Relaxed structures: P63/mmc Mo2GaC(0001) on Fm-3m LaP(100)

12 cells of Mo2GaC(0001) on 5 of LaP(100), with [11-20] along [001]; the film is strained by −0.7% and −4.5% in the plane and +3.7% along its normal. The learned potential PET-MAD placed the film on the substrate, for up to three pairs of terminations. DFT then relaxed up to 6 Å on each side of the interface, with the rest of the substrate held and the rest of the film rigid, and the same atoms of each slab alone.

The interface (24 C, 24 Ga, 40 La, 48 Mo and 40 P atoms), relaxed in r2SCAN+rVV10:
176
Lattice="4.2778 4.2778 0 -12.8334 8.5556 0 0 0 48" pbc="T T F"
P -0.001 0.009 6.526
P -4.279 4.287 6.526
P -0.001 4.287 6.526
P -8.557 8.565 6.526
P -4.279 8.565 6.526
La -2.137 2.151 6.577
La 2.141 2.151 6.577
La -6.414 6.429 6.577
La -2.137 6.429 6.577
La -6.414 10.707 6.577
La 0.003 0.008 9.52
P -2.145 2.144 9.488
P 2.133 2.144 9.488
La -4.275 4.286 9.52
La 0.003 4.286 9.52
P -6.423 6.421 9.488
P -2.145 6.421 9.488
La -8.553 8.564 9.52
La -4.275 8.564 9.52
P -6.423 10.699 9.488
P 0 0 12.5
La -2.139 2.139 12.5
La 2.139 2.139 12.5
P -4.278 4.278 12.5
P 0 4.278 12.5
La -6.417 6.417 12.5
La -2.139 6.417 12.5
P -8.556 8.556 12.5
P -4.278 8.556 12.5
La -6.417 10.694 12.5
La 0 0 15.525
P -2.139 2.139 15.525
P 2.139 2.139 15.525
La -4.278 4.278 15.525
La 0 4.278 15.525
P -6.417 6.417 15.525
P -2.139 6.417 15.525
La -8.556 8.556 15.525
La -4.278 8.556 15.525
P -6.417 10.694 15.525
P 0 0 18.55
La -2.139 2.139 18.55
La 2.139 2.139 18.55
P -4.278 4.278 18.55
P 0 4.278 18.55
La -6.417 6.417 18.55
La -2.139 6.417 18.55
P -8.556 8.556 18.55
P -4.278 8.556 18.55
La -6.417 10.694 18.55
La 0 0 21.575
P -2.139 2.139 21.575
P 2.139 2.139 21.575
La -4.278 4.278 21.575
La 0 4.278 21.575
P -6.417 6.417 21.575
P -2.139 6.417 21.575
La -8.556 8.556 21.575
La -4.278 8.556 21.575
P -6.417 10.694 21.575
La 2.139 2.138 24.5
La -6.412 6.411 24.487
La -2.13 6.408 24.501
P -8.559 8.559 24.538
La -6.415 10.691 24.482
La -2.126 2.127 24.622
P -4.302 4.304 24.611
P -4.273 8.55 24.569
P -8.526 12.803 24.61
P 0.006 4.273 24.691
La -8.556 8.543 27.408
La -4.279 8.554 27.439
La -4.19 4.189 27.538
P -2.107 2.107 27.559
La 0.042 4.234 27.641
La 4.273 4.28 27.551
P -6.266 10.536 28.145
P -6.597 6.596 28.158
P -2.232 6.51 28.301
P -10.608 10.605 28.283
Mo -8.502 6.463 30
Mo -6.464 8.505 29.999
Mo -2.132 2.132 30.074
Mo -5.717 5.716 30.236
Mo -9.359 9.362 30.231
Mo 0.735 1.488 30.267
Mo 2.786 3.539 30.265
Mo -2.81 5.027 30.289
Mo -0.747 7.087 30.291
Mo -3.488 7.766 30.262
Mo -7.107 11.384 30.273
Mo -0.029 4.306 30.428
C -8.078 8.078 31.296
C -0.967 0.965 31.408
C -4.488 4.489 31.423
C -7.399 5.241 31.366
C -5.24 7.397 31.365
C -10.935 8.786 31.449
C -5.892 10.172 31.357
C 1.204 3.075 31.536
C -1.7 3.723 31.458
C 0.555 5.976 31.459
C -2.369 6.649 31.548
C -8.787 10.937 31.451
Mo -6.907 6.907 32.597
Mo -9.706 7.551 32.608
Mo -4.741 9.018 32.64
Mo -7.55 9.706 32.608
Mo -0.487 2.57 32.697
Mo -3.317 3.315 32.687
Mo 1.71 4.765 32.697
Mo -1.166 5.441 32.708
Mo -4.071 6.172 32.666
Mo -1.893 8.35 32.667
Mo -10.424 10.424 32.715
Mo -8.303 12.58 32.667
Ga 0.748 1.39 34.796
Ga -2.104 2.103 34.796
Ga 2.887 3.529 34.796
Ga 0.035 4.241 34.796
Ga -2.817 4.954 34.796
Ga -5.669 5.667 34.796
Ga -8.521 6.38 34.796
Ga -0.678 7.093 34.796
Ga -3.53 7.806 34.796
Ga -6.382 8.519 34.796
Ga -9.233 9.232 34.796
Ga -7.095 11.371 34.796
Mo -0.456 2.593 36.934
Mo -3.308 3.306 36.934
Mo 1.683 4.732 36.934
Mo -1.169 5.445 36.934
Mo -4.021 6.158 36.934
Mo -6.873 6.871 36.934
Mo -9.725 7.584 36.934
Mo -1.882 8.297 36.934
Mo -4.734 9.01 36.934
Mo -7.586 9.723 36.934
Mo -10.438 10.436 36.934
Mo -8.299 12.575 36.934
C -0.949 0.948 38.178
C 1.19 3.087 38.178
C -1.662 3.8 38.178
C -4.514 4.513 38.178
C -7.366 5.226 38.178
C 0.477 5.939 38.178
C -2.375 6.652 38.178
C -5.227 7.365 38.178
C -8.079 8.078 38.178
C -10.931 8.791 38.178
C -5.94 10.217 38.178
C -8.792 10.93 38.178
Mo 0.703 1.443 39.4
Mo -2.149 2.156 39.4
Mo 2.842 3.582 39.4
Mo -0.01 4.295 39.4
Mo -2.862 5.008 39.4
Mo -5.714 5.721 39.4
Mo -8.566 6.434 39.4
Mo -0.723 7.147 39.4
Mo -3.575 7.86 39.4
Mo -6.427 8.573 39.4
Mo -9.279 9.286 39.4
Mo -7.14 11.425 39.4
Ga -0.485 2.622 41.523
Ga -3.337 3.334 41.523
Ga 1.654 4.761 41.523
Ga -1.198 5.473 41.523
Ga -4.05 6.186 41.523
Ga -6.901 6.899 41.523
Ga -9.753 7.612 41.523
Ga -1.911 8.325 41.523
Ga -4.763 9.038 41.523
Ga -7.614 9.751 41.523
Ga -10.466 10.464 41.523
Ga -8.327 12.603 41.523

The strained slab of P63/mmc Mo2GaC(0001) alone (24 C, 24 Ga and 48 Mo atoms), relaxed in r2SCAN+rVV10:
96
Lattice="4.2778 4.2778 0 -12.8334 8.5556 0 0 0 25.6" pbc="T T F"
Mo 0.713 1.413 7.191
Mo -2.138 2.127 7.191
Mo 2.852 3.552 7.191
Mo 0 4.265 7.191
Mo -2.851 4.978 7.191
Mo -5.703 5.691 7.191
Mo -8.555 6.404 7.191
Mo -0.713 7.117 7.191
Mo -3.564 7.83 7.191
Mo -6.416 8.543 7.191
Mo -9.268 9.256 7.191
Mo -7.129 11.395 7.191
C -0.935 0.93 8.355
C 1.204 3.069 8.355
C -1.648 3.782 8.355
C -4.5 4.495 8.355
C -7.351 5.208 8.355
C 0.491 5.92 8.355
C -2.361 6.633 8.355
C -5.213 7.347 8.355
C -8.064 8.059 8.355
C -10.916 8.772 8.355
C -5.926 10.198 8.355
C -8.777 10.911 8.355
Mo -0.455 2.594 9.605
Mo -3.307 3.307 9.605
Mo 1.684 4.732 9.605
Mo -1.168 5.446 9.605
Mo -4.02 6.159 9.605
Mo -6.872 6.871 9.605
Mo -9.723 7.584 9.605
Mo -1.881 8.297 9.605
Mo -4.733 9.01 9.605
Mo -7.584 9.723 9.605
Mo -10.436 10.436 9.605
Mo -8.297 12.575 9.605
Ga 0.755 1.379 11.729
Ga -2.096 2.092 11.729
Ga 2.894 3.518 11.729
Ga 0.042 4.231 11.729
Ga -2.809 4.944 11.729
Ga -5.661 5.657 11.729
Ga -8.513 6.37 11.729
Ga -0.671 7.083 11.729
Ga -3.522 7.796 11.729
Ga -6.374 8.508 11.729
Ga -9.226 9.222 11.729
Ga -7.087 11.36 11.729
Mo -0.449 2.582 13.868
Mo -3.301 3.295 13.868
Mo 1.69 4.721 13.868
Mo -1.162 5.434 13.868
Mo -4.014 6.147 13.868
Mo -6.865 6.86 13.868
Mo -9.717 7.573 13.868
Mo -1.875 8.286 13.868
Mo -4.727 8.999 13.868
Mo -7.578 9.712 13.868
Mo -10.43 10.425 13.868
Mo -8.291 12.564 13.868
C -0.942 0.938 15.111
C 1.197 3.077 15.111
C -1.655 3.79 15.111
C -4.507 4.503 15.111
C -7.359 5.215 15.111
C 0.484 5.928 15.111
C -2.368 6.641 15.111
C -5.22 7.354 15.111
C -8.072 8.067 15.111
C -10.923 8.78 15.111
C -5.933 10.206 15.111
C -8.785 10.919 15.111
Mo 0.71 1.432 16.333
Mo -2.142 2.145 16.333
Mo 2.849 3.571 16.333
Mo -0.003 4.284 16.333
Mo -2.855 4.997 16.333
Mo -5.707 5.71 16.333
Mo -8.558 6.423 16.333
Mo -0.716 7.136 16.333
Mo -3.568 7.849 16.333
Mo -6.42 8.562 16.333
Mo -9.271 9.275 16.333
Mo -7.132 11.414 16.333
Ga -0.477 2.611 18.457
Ga -3.329 3.324 18.457
Ga 1.661 4.75 18.457
Ga -1.19 5.463 18.457
Ga -4.042 6.176 18.457
Ga -6.894 6.889 18.457
Ga -9.746 7.602 18.457
Ga -1.903 8.315 18.457
Ga -4.755 9.028 18.457
Ga -7.607 9.741 18.457
Ga -10.459 10.454 18.457
Ga -8.32 12.592 18.457
